Relaxed structures from a DFT study of interstitial O at the coincidence interface of C54 TiSi2(001) with two sheets of graphene

They can include metastable forms and reference structures, such as a clean host or a free molecule. Learned potentials proposed many of the starting structures, and made any amorphous part.

A slab (C48OSi42Ti21), relaxed in r2SCAN+rVV10 with the first 33 atoms held:
112
Lattice="7.103 4.1253 0 -7.1453 4.1253 0 0 0 32.85" pbc="T T F"
C 0.373 1.12 9.804
C -0.817 1.809 9.791
C 1.558 1.809 9.846
C -0.826 3.184 9.804
C 1.55 3.184 9.85
C 3.924 3.184 9.816
C -2.015 3.872 9.819
C 0.36 3.873 9.82
C 2.735 3.872 9.849
C 5.109 3.873 9.774
C -2.023 5.246 9.799
C 0.351 5.247 9.805
C 5.1 5.247 9.793
C -3.213 5.934 9.832
C -0.837 5.934 9.768
C -0.845 7.309 9.757
C 0.34 7.997 9.791
C -3.199 3.184 9.867
C -4.39 3.873 9.879
C -4.398 5.246 9.863
C 2.726 5.246 9.866
C 1.536 5.935 9.852
C 3.912 5.934 9.851
C 1.527 7.309 9.851
Ti 0.351 2.51 13.166
Si -1.908 3.836 13.214
Si 2.838 3.839 13.213
Si -4.543 5.298 13.215
Si 0.211 5.307 13.21
Si 4.976 5.291 13.208
Ti -2.051 6.631 13.166
Ti 2.7 6.632 13.16
Si 0.426 7.975 13.204
C -0.758 0.472 6.474
C -3.141 1.846 6.499
C -0.767 1.846 6.481
C 1.608 1.846 6.502
C -4.331 2.535 6.51
C -1.956 2.535 6.489
C 0.418 2.535 6.491
C 2.793 2.535 6.502
C -6.714 3.909 6.484
C -4.339 3.909 6.51
C -1.964 3.909 6.489
C 0.41 3.909 6.491
C 2.785 3.909 6.501
C 5.16 3.909 6.474
C -5.529 4.597 6.502
C -3.154 4.597 6.5
C -0.779 4.597 6.481
C 1.595 4.597 6.5
C 3.97 4.597 6.491
C -3.162 5.971 6.493
C -0.788 5.971 6.474
C 1.587 5.971 6.501
C -1.977 6.66 6.475
C 0.397 6.66 6.483
Si 1.555 1.843 15.323
Si -0.86 3.171 15.322
Si 3.891 3.173 15.323
Ti -3.225 4.569 15.274
Ti 1.523 4.57 15.279
Ti 6.274 4.568 15.285
Si -0.842 5.966 15.323
Si 3.909 5.964 15.315
Si 1.491 7.3 15.315
Si -0.799 1.824 17.446
Si -3.257 3.185 17.438
Ti -5.599 4.57 17.44
Ti -0.85 4.568 17.444
Ti 3.899 4.57 17.441
Si -3.197 5.952 17.448
Si 1.553 5.956 17.448
Si 1.495 3.188 17.455
Si -0.898 7.31 17.451
Si 0.329 1.116 19.562
Ti -2.027 2.512 19.554
Ti 2.727 2.509 19.575
Si -4.376 3.899 19.558
Si 0.371 3.903 19.578
Si 5.122 3.902 19.559
Si -2.074 5.234 19.565
Si 2.674 5.234 19.564
Ti 0.323 6.625 19.578
Ti 0.349 2.493 21.69
Si -1.99 3.902 21.698
Si 2.761 3.926 21.725
Si -4.438 5.214 21.694
Si 0.295 5.233 21.733
Si 5.038 5.233 21.673
Ti -2.04 6.633 21.678
Ti 2.696 6.628 21.672
Si 0.338 8.026 21.692
Si 1.608 1.857 23.816
Si -3.143 1.963 23.774
Si -0.837 3.128 23.815
Si -5.556 3.251 23.778
Ti 6.242 4.581 23.83
Si 3.92 3.073 23.863
Ti -3.202 4.589 23.882
Ti 1.526 4.561 23.906
Si -0.88 5.99 23.872
Si 3.537 4.627 25.651
Si 0.799 6.279 25.773
Si 1.224 2.973 25.894
Ti -0.978 4.428 25.908
Ti -5.649 4.576 25.986
Si -3.51 3.116 26.05
Si -0.863 1.621 26.197
Ti -1.49 7.35 26.152
Si -3.414 5.725 26.3
O -1.931 2.866 26.828

A slab (C48Si42Ti21), relaxed in r2SCAN+rVV10 with the first 33 atoms held:
111
Lattice="7.103 4.1253 0 -7.1453 4.1253 0 0 0 32.85" pbc="T T F"
C 0.373 1.12 9.804
C -0.817 1.809 9.791
C 1.558 1.809 9.846
C -0.826 3.184 9.804
C 1.55 3.184 9.85
C 3.924 3.184 9.816
C -2.015 3.872 9.819
C 0.36 3.873 9.82
C 2.735 3.872 9.849
C 5.109 3.873 9.774
C -2.023 5.246 9.799
C 0.351 5.247 9.805
C 5.1 5.247 9.793
C -3.213 5.934 9.832
C -0.837 5.934 9.768
C -0.845 7.309 9.757
C 0.34 7.997 9.791
C -3.199 3.184 9.867
C -4.39 3.873 9.879
C -4.398 5.246 9.863
C 2.726 5.246 9.866
C 1.536 5.935 9.852
C 3.912 5.934 9.851
C 1.527 7.309 9.851
Ti 0.351 2.51 13.166
Si -1.908 3.836 13.214
Si 2.838 3.839 13.213
Si -4.543 5.298 13.215
Si 0.211 5.307 13.21
Si 4.976 5.291 13.208
Ti -2.051 6.631 13.166
Ti 2.7 6.632 13.16
Si 0.426 7.975 13.204
C -0.76 1.68 6.479
C 1.615 1.68 6.498
C -1.949 2.368 6.487
C 0.425 2.368 6.488
C 2.8 2.368 6.499
C -4.332 3.742 6.507
C -1.958 3.742 6.488
C 0.417 3.742 6.489
C 2.792 3.742 6.497
C 5.167 3.742 6.473
C -5.522 4.431 6.498
C -3.147 4.431 6.499
C -0.773 4.431 6.481
C 1.602 4.431 6.497
C 3.977 4.431 6.488
C 6.352 4.431 6.472
C -3.155 5.805 6.492
C -0.781 5.805 6.474
C 1.594 5.805 6.497
C 3.969 5.805 6.495
C -1.971 6.493 6.475
C 0.404 6.493 6.481
C 2.779 6.493 6.505
C 0.396 7.868 6.481
Si 1.554 1.842 15.323
Si -0.86 3.169 15.323
Si 3.889 3.171 15.323
Ti -3.227 4.567 15.273
Ti 1.522 4.569 15.278
Ti 6.272 4.565 15.286
Si -0.842 5.964 15.324
Si 3.908 5.962 15.315
Si 1.489 7.298 15.315
Si -0.799 1.82 17.447
Si -3.259 3.183 17.436
Ti -5.602 4.569 17.44
Ti -0.851 4.565 17.448
Ti 3.898 4.567 17.441
Si -3.197 5.948 17.446
Si 1.552 5.954 17.449
Si 1.492 3.187 17.454
Si -0.898 7.307 17.453
Si 0.327 1.116 19.567
Ti -2.031 2.509 19.552
Ti 2.725 2.508 19.57
Si -4.378 3.899 19.551
Si 0.37 3.899 19.585
Si 5.123 3.897 19.561
Si -2.077 5.232 19.569
Si 2.672 5.224 19.561
Ti 0.324 6.622 19.582
Ti 0.343 2.495 21.706
Si -1.99 3.903 21.694
Si 2.762 3.914 21.734
Si -4.437 5.215 21.682
Si 0.295 5.232 21.748
Si 5.027 5.226 21.672
Ti -2.042 6.628 21.683
Ti 2.684 6.626 21.654
Si 0.337 8.02 21.697
Si -3.151 1.989 23.733
Si 1.636 1.873 23.812
Si -5.531 3.255 23.783
Ti 6.257 4.588 23.821
Si -0.86 3.124 23.86
Si 3.932 3.093 23.885
Ti -3.193 4.606 23.867
Ti 1.531 4.576 23.917
Si -0.885 5.991 23.898
Si 3.597 4.744 25.64
Si 0.802 6.298 25.769
Si 1.26 2.992 25.901
Ti -0.965 4.427 25.971
Ti -5.653 4.601 25.965
Si -0.895 1.76 26.127
Si -3.376 3.241 26.077
Ti 5.646 3.284 26.135
Si -3.331 5.632 26.359

A slab (C48OSi42Ti21), relaxed in r2SCAN+rVV10 with the first 33 atoms held:
112
Lattice="7.103 4.1253 0 -7.1453 4.1253 0 0 0 32.85" pbc="T T F"
C 0.373 1.12 9.804
C -0.817 1.809 9.791
C 1.558 1.809 9.846
C -0.826 3.184 9.804
C 1.55 3.184 9.85
C 3.924 3.184 9.816
C -2.015 3.872 9.819
C 0.36 3.873 9.82
C 2.735 3.872 9.849
C 5.109 3.873 9.774
C -2.023 5.246 9.799
C 0.351 5.247 9.805
C 5.1 5.247 9.793
C -3.213 5.934 9.832
C -0.837 5.934 9.768
C -0.845 7.309 9.757
C 0.34 7.997 9.791
C -3.199 3.184 9.867
C -4.39 3.873 9.879
C -4.398 5.246 9.863
C 2.726 5.246 9.866
C 1.536 5.935 9.852
C 3.912 5.934 9.851
C 1.527 7.309 9.851
Ti 0.351 2.51 13.166
Si -1.908 3.836 13.214
Si 2.838 3.839 13.213
Si -4.543 5.298 13.215
Si 0.211 5.307 13.21
Si 4.976 5.291 13.208
Ti -2.051 6.631 13.166
Ti 2.7 6.632 13.16
Si 0.426 7.975 13.204
O 6.154 3.806 4.67
C 6.152 4.537 5.922
C -0.985 7.194 5.919
C 0.253 1.07 6.288
C 4.944 5.197 6.279
C -2.188 6.534 6.286
C 0.224 6.533 6.272
C 3.795 3.107 6.424
C -5.73 4.497 6.426
C 3.786 4.497 6.415
C 1.382 7.233 6.414
C -2.155 2.423 6.493
C 0.232 2.421 6.502
C -0.964 3.123 6.496
C -0.972 4.482 6.492
C -2.168 5.183 6.5
C 0.221 5.181 6.482
C 2.608 2.427 6.608
C -3.341 3.114 6.629
C 1.414 3.112 6.635
C -3.349 4.493 6.64
C 1.406 4.491 6.62
C -4.543 5.177 6.61
C 2.594 5.177 6.585
C 2.573 6.553 6.588
Si 1.555 1.844 15.323
Si -0.859 3.172 15.323
Si 3.891 3.173 15.323
Ti -3.225 4.57 15.273
Ti 1.524 4.572 15.278
Ti 6.274 4.568 15.286
Si -0.841 5.966 15.324
Si 3.909 5.964 15.315
Si 1.491 7.3 15.316
Si -0.798 1.823 17.447
Si -3.257 3.186 17.436
Ti -5.6 4.572 17.44
Ti -0.85 4.568 17.448
Ti 3.9 4.57 17.441
Si -3.196 5.951 17.446
Si 1.554 5.957 17.449
Si 1.493 3.19 17.454
Si -0.896 7.31 17.453
Si 0.329 1.12 19.568
Ti -2.029 2.513 19.553
Ti 2.727 2.512 19.57
Si -4.376 3.903 19.551
Si 0.371 3.903 19.586
Si 5.125 3.901 19.561
Si -2.075 5.236 19.569
Si 2.674 5.229 19.561
Ti 0.326 6.626 19.582
Ti 0.345 2.5 21.706
Si -1.988 3.907 21.694
Si 2.764 3.919 21.734
Si -4.435 5.219 21.682
Si 0.297 5.236 21.748
Si 5.029 5.23 21.673
Ti -2.04 6.633 21.683
Ti 2.686 6.631 21.655
Si 0.339 8.025 21.698
Si -3.148 1.994 23.733
Si 1.638 1.877 23.813
Si -5.529 3.259 23.783
Ti 6.259 4.592 23.822
Si -0.858 3.128 23.86
Si 3.934 3.098 23.885
Ti -3.191 4.611 23.867
Ti 1.533 4.58 23.917
Si -0.882 5.995 23.898
Si 3.599 4.748 25.64
Si 0.804 6.302 25.77
Si 1.263 2.996 25.901
Ti -0.963 4.431 25.972
Ti -5.651 4.606 25.965
Si -0.893 1.764 26.127
Si -3.374 3.246 26.078
Ti 5.649 3.288 26.135
Si -3.33 5.637 26.359

A slab (C48OSi42Ti21), relaxed in r2SCAN+rVV10 with the first 33 atoms held:
112
Lattice="7.103 4.1253 0 -7.1453 4.1253 0 0 0 32.85" pbc="T T F"
C 0.373 1.12 9.804
C -0.817 1.809 9.791
C 1.558 1.809 9.846
C -0.826 3.184 9.804
C 1.55 3.184 9.85
C 3.924 3.184 9.816
C -2.015 3.872 9.819
C 0.36 3.873 9.82
C 2.735 3.872 9.849
C 5.109 3.873 9.774
C -2.023 5.246 9.799
C 0.351 5.247 9.805
C 5.1 5.247 9.793
C -3.213 5.934 9.832
C -0.837 5.934 9.768
C -0.845 7.309 9.757
C 0.34 7.997 9.791
C -3.199 3.184 9.867
C -4.39 3.873 9.879
C -4.398 5.246 9.863
C 2.726 5.246 9.866
C 1.536 5.935 9.852
C 3.912 5.934 9.851
C 1.527 7.309 9.851
Ti 0.351 2.51 13.166
Si -1.908 3.836 13.214
Si 2.838 3.839 13.213
Si -4.543 5.298 13.215
Si 0.211 5.307 13.21
Si 4.976 5.291 13.208
Ti -2.051 6.631 13.166
Ti 2.7 6.632 13.16
Si 0.426 7.975 13.204
O 0.926 0.843 4.66
C 0.281 1.211 5.905
C -5.593 4.602 5.915
C 0.305 2.588 6.259
C 6.213 4.619 6.264
C -4.426 5.32 6.285
C 1.485 7.35 6.269
C 2.689 2.551 6.415
C 1.487 3.248 6.4
C 0.301 6.69 6.389
C -0.901 7.387 6.394
C -2.069 2.566 6.488
C -3.245 3.247 6.498
C -0.871 3.255 6.471
C -3.262 4.633 6.498
C 5.051 5.305 6.486
C 2.659 6.684 6.492
C 3.869 3.245 6.59
C -0.882 4.627 6.599
C 1.486 4.62 6.569
C 3.865 4.621 6.624
C -2.075 5.318 6.615
C 0.302 5.319 6.559
C 2.671 5.312 6.619
C -2.079 6.694 6.581
Si 1.555 1.844 15.323
Si -0.859 3.172 15.323
Si 3.891 3.173 15.323
Ti -3.225 4.57 15.273
Ti 1.524 4.571 15.278
Ti 6.274 4.568 15.286
Si -0.841 5.966 15.324
Si 3.909 5.964 15.315
Si 1.491 7.3 15.316
Si -0.798 1.823 17.447
Si -3.257 3.186 17.436
Ti -5.6 4.572 17.44
Ti -0.85 4.567 17.448
Ti 3.9 4.57 17.441
Si -3.196 5.951 17.446
Si 1.554 5.957 17.449
Si 1.493 3.19 17.454
Si -0.896 7.31 17.453
Si 0.329 1.12 19.568
Ti -2.029 2.513 19.553
Ti 2.727 2.512 19.57
Si -4.376 3.903 19.551
Si 0.371 3.903 19.586
Si 5.125 3.901 19.561
Si -2.075 5.236 19.569
Si 2.674 5.228 19.561
Ti 0.326 6.626 19.582
Ti 0.345 2.499 21.706
Si -1.988 3.907 21.694
Si 2.764 3.919 21.734
Si -4.436 5.219 21.682
Si 0.297 5.236 21.748
Si 5.029 5.23 21.673
Ti -2.04 6.632 21.683
Ti 2.686 6.631 21.655
Si 0.339 8.025 21.698
Si -3.148 1.994 23.734
Si 1.638 1.877 23.813
Si -5.53 3.259 23.783
Ti 6.259 4.592 23.822
Si -0.858 3.129 23.86
Si 3.934 3.097 23.885
Ti -3.191 4.611 23.867
Ti 1.533 4.58 23.917
Si -0.882 5.995 23.898
Si 3.599 4.748 25.64
Si 0.805 6.302 25.77
Si 1.263 2.996 25.901
Ti -0.963 4.431 25.972
Ti -5.651 4.606 25.966
Si -0.893 1.765 26.127
Si -3.374 3.246 26.078
Ti 5.649 3.288 26.136
Si -3.33 5.637 26.358

A slab (C48OSi42Ti21), relaxed in r2SCAN+rVV10 with the first 33 atoms held:
112
Lattice="7.103 4.1253 0 -7.1453 4.1253 0 0 0 32.85" pbc="T T F"
C 0.373 1.12 9.804
C -0.817 1.809 9.791
C 1.558 1.809 9.846
C -0.826 3.184 9.804
C 1.55 3.184 9.85
C 3.924 3.184 9.816
C -2.015 3.872 9.819
C 0.36 3.873 9.82
C 2.735 3.872 9.849
C 5.109 3.873 9.774
C -2.023 5.246 9.799
C 0.351 5.247 9.805
C 5.1 5.247 9.793
C -3.213 5.934 9.832
C -0.837 5.934 9.768
C -0.845 7.309 9.757
C 0.34 7.997 9.791
C -3.199 3.184 9.867
C -4.39 3.873 9.879
C -4.398 5.246 9.863
C 2.726 5.246 9.866
C 1.536 5.935 9.852
C 3.912 5.934 9.851
C 1.527 7.309 9.851
Ti 0.351 2.51 13.166
Si -1.908 3.836 13.214
Si 2.838 3.839 13.213
Si -4.543 5.298 13.215
Si 0.211 5.307 13.21
Si 4.976 5.291 13.208
Ti -2.051 6.631 13.166
Ti 2.7 6.632 13.16
Si 0.426 7.975 13.204
C -0.782 1.728 6.481
C 1.593 1.728 6.5
C -1.972 2.416 6.49
C 0.403 2.416 6.489
C 2.778 2.416 6.502
C -4.355 3.79 6.51
C -1.98 3.79 6.492
C 0.395 3.79 6.49
C 2.77 3.79 6.501
C 5.144 3.79 6.476
C -5.544 4.479 6.5
C -3.17 4.479 6.503
C -0.795 4.479 6.482
C 1.58 4.479 6.499
C 3.955 4.479 6.492
C 6.329 4.479 6.473
C -3.178 5.853 6.496
C -0.803 5.853 6.475
C 1.572 5.853 6.5
C 3.946 5.853 6.5
C -1.993 6.541 6.478
C 0.382 6.541 6.482
C 2.757 6.541 6.509
C 0.374 7.915 6.482
Si 1.554 1.844 15.323
Si -0.86 3.171 15.323
Si 3.892 3.172 15.323
Ti -3.225 4.569 15.274
Ti 1.525 4.571 15.279
Ti 6.274 4.569 15.287
Si -0.842 5.966 15.323
Si 3.91 5.967 15.315
Si 1.492 7.301 15.315
Si -3.257 3.186 17.442
Ti -5.601 4.571 17.441
Ti -0.847 4.567 17.445
Ti 3.898 4.572 17.438
Si -3.197 5.951 17.446
Si 1.555 5.957 17.448
Si -0.801 1.827 17.452
Si 1.496 3.188 17.454
Si -0.898 7.311 17.451
Si 0.329 1.119 19.569
Ti -2.032 2.513 19.566
Ti 2.727 2.51 19.573
Si -4.38 3.908 19.56
Si 0.372 3.896 19.584
Si 5.119 3.906 19.556
Si -2.071 5.233 19.561
Si 2.671 5.231 19.559
Ti 0.325 6.625 19.575
Ti 0.343 2.496 21.706
Si -2.023 3.918 21.711
Si 2.759 3.919 21.734
Si -4.429 5.227 21.703
Si 0.296 5.234 21.726
Si 5.041 5.225 21.688
Ti -2.04 6.631 21.658
Ti 2.693 6.629 21.66
Si 0.347 8.016 21.686
Si -3.189 1.868 23.796
Si 1.632 1.913 23.831
Si -0.877 3.156 23.817
Si 3.924 3.201 23.84
Si -5.522 3.282 23.772
Ti 6.308 4.574 23.811
Si -0.911 5.954 23.844
Ti -3.218 4.628 23.941
Ti 1.502 4.602 23.926
Si 0.606 6.393 25.706
Si -0.924 1.874 25.905
Ti -5.69 4.632 25.94
Si 2.954 5.046 25.934
Si 1.222 3.006 25.958
Ti -1.022 4.452 25.97
Si -3.261 3.101 26.074
Ti 5.299 3.212 26.059
Si -3.378 5.319 26.616
O 3.939 4.176 26.918

A slab (C48OSi42Ti21), relaxed in r2SCAN+rVV10 with the first 33 atoms held:
112
Lattice="7.103 4.1253 0 -7.1453 4.1253 0 0 0 32.85" pbc="T T F"
C 0.373 1.12 9.804
C -0.817 1.809 9.791
C 1.558 1.809 9.846
C -0.826 3.184 9.804
C 1.55 3.184 9.85
C 3.924 3.184 9.816
C -2.015 3.872 9.819
C 0.36 3.873 9.82
C 2.735 3.872 9.849
C 5.109 3.873 9.774
C -2.023 5.246 9.799
C 0.351 5.247 9.805
C 5.1 5.247 9.793
C -3.213 5.934 9.832
C -0.837 5.934 9.768
C -0.845 7.309 9.757
C 0.34 7.997 9.791
C -3.199 3.184 9.867
C -4.39 3.873 9.879
C -4.398 5.246 9.863
C 2.726 5.246 9.866
C 1.536 5.935 9.852
C 3.912 5.934 9.851
C 1.527 7.309 9.851
Ti 0.351 2.51 13.166
Si -1.908 3.836 13.214
Si 2.838 3.839 13.213
Si -4.543 5.298 13.215
Si 0.211 5.307 13.21
Si 4.976 5.291 13.208
Ti -2.051 6.631 13.166
Ti 2.7 6.632 13.16
Si 0.426 7.975 13.204
C -0.788 0.491 6.477
C -1.977 1.179 6.484
C 0.398 1.179 6.49
C -4.36 2.553 6.511
C -1.986 2.553 6.491
C 0.389 2.553 6.493
C 2.764 2.553 6.503
C -5.55 3.242 6.503
C -3.175 3.242 6.505
C -0.801 3.242 6.487
C 1.574 3.242 6.502
C 3.949 3.242 6.49
C -5.558 4.616 6.503
C -3.183 4.616 6.501
C -0.809 4.616 6.483
C 1.566 4.616 6.502
C 3.941 4.616 6.493
C -4.373 5.304 6.506
C -1.998 5.304 6.484
C 0.376 5.304 6.489
C 2.751 5.304 6.507
C -2.007 6.679 6.477
C 0.368 6.679 6.486
C -0.822 7.367 6.473
Si 1.554 1.841 15.323
Si -0.86 3.17 15.322
Si 3.891 3.173 15.322
Ti -3.225 4.568 15.274
Ti 1.523 4.571 15.28
Ti 6.273 4.569 15.285
Si -0.842 5.966 15.322
Si 3.91 5.966 15.316
Si 1.49 7.302 15.315
Si -0.801 1.826 17.448
Si -3.255 3.185 17.444
Ti -5.598 4.571 17.446
Ti -0.848 4.567 17.441
Ti 3.898 4.572 17.44
Si -3.195 5.949 17.443
Si 1.552 5.957 17.446
Si -0.9 7.311 17.449
Si 1.498 3.19 17.452
Si 0.324 1.117 19.564
Ti -2.029 2.511 19.566
Ti 2.727 2.504 19.566
Si -4.375 3.904 19.572
Si 0.373 3.897 19.575
Si 5.12 3.905 19.555
Si -2.078 5.23 19.557
Si 2.668 5.239 19.558
Ti 0.324 6.63 19.571
Ti 0.344 2.496 21.702
Si -6.76 3.905 21.689
Si -2.029 3.912 21.703
Si 2.773 3.912 21.69
Si -4.45 5.228 21.718
Si 0.285 5.246 21.705
Si 5.045 5.236 21.706
Ti -2.049 6.632 21.659
Ti 2.689 6.627 21.681
Ti -0.79 0.491 23.822
Si -3.213 1.9 23.815
Si 3.922 3.139 23.825
Si -5.564 3.264 23.782
Si -0.757 3.309 23.781
Ti 1.558 4.63 23.846
Si -0.866 6.006 23.848
Si 1.618 1.943 23.883
Ti -3.207 4.623 23.927
Si -1.595 2.108 25.681
Si 3.316 4.532 25.734
Si 0.853 6.204 25.767
Ti -5.798 4.597 25.912
Si 1.178 3.203 26
Ti -1.073 4.516 25.982
Ti -1.623 7.223 26.011
O -0.673 0.752 26.116
Si -3.559 3.315 26.201
Si -3.495 5.638 26.476
